Relaxed structures: Im-3m Na(111) on P63/mmc Ti(0001)

1 cell of Na(111) on 4 of Ti(0001), with [01-1] along [11-20]; the film is strained by −0.9% and −0.9% in the plane and +1.0% along its normal. The learned potential PET-MAD placed the film on the substrate, for up to three pairs of terminations. DFT then relaxed up to 6 Å on each side of the interface, with the rest of the substrate held and the rest of the film rigid, and the same atoms of each slab alone.

The interface (Na10Ti20), relaxed in r2SCAN+rVV10:
30
Lattice="5.86 0 0 -2.93 5.0749 0 0 0 35.84" pbc="T T F"
Ti 1.456 0.847 7.14
Ti 4.386 0.847 7.14
Ti -0.009 3.385 7.14
Ti 2.921 3.385 7.14
Ti 0 1.69 9.311
Ti 2.93 1.69 9.311
Ti -1.465 4.228 9.311
Ti 1.465 4.228 9.311
Ti 1.465 0.846 11.67
Ti 4.395 0.846 11.67
Ti 0 3.383 11.67
Ti 2.93 3.383 11.67
Ti 0.002 1.689 14.025
Ti 2.913 1.68 14.023
Ti -1.463 4.246 14.024
Ti 1.474 4.223 13.98
Ti 4.384 0.818 16.178
Ti 0.019 3.405 16.18
Ti 2.942 3.375 16.183
Ti 1.449 0.854 16.288
Na -1.213 2.389 18.896
Na 1.739 4.078 19.081
Na 1.796 0.665 19.676
Na -0.744 2.26 22.025
Na 2.193 3.944 22.767
Na 2.187 0.562 24.112
Na -0.743 2.254 25.373
Na 2.187 3.947 26.662
Na 2.185 0.566 27.661
Na -0.739 2.263 28.886

The strained slab of Im-3m Na(111) alone (Na10), relaxed in r2SCAN+rVV10:
10
Lattice="5.86 0 0 -2.93 5.0749 0 0 0 24" pbc="T T F"
Na -0.799 2.255 6.667
Na 2.126 3.952 7.98
Na 2.127 0.56 8.889
Na -0.785 2.259 10.214
Na 2.164 3.944 11.518
Na 2.172 0.56 12.559
Na -0.758 2.252 13.82
Na 2.171 3.945 15.109
Na 2.17 0.564 16.108
Na -0.754 2.26 17.333
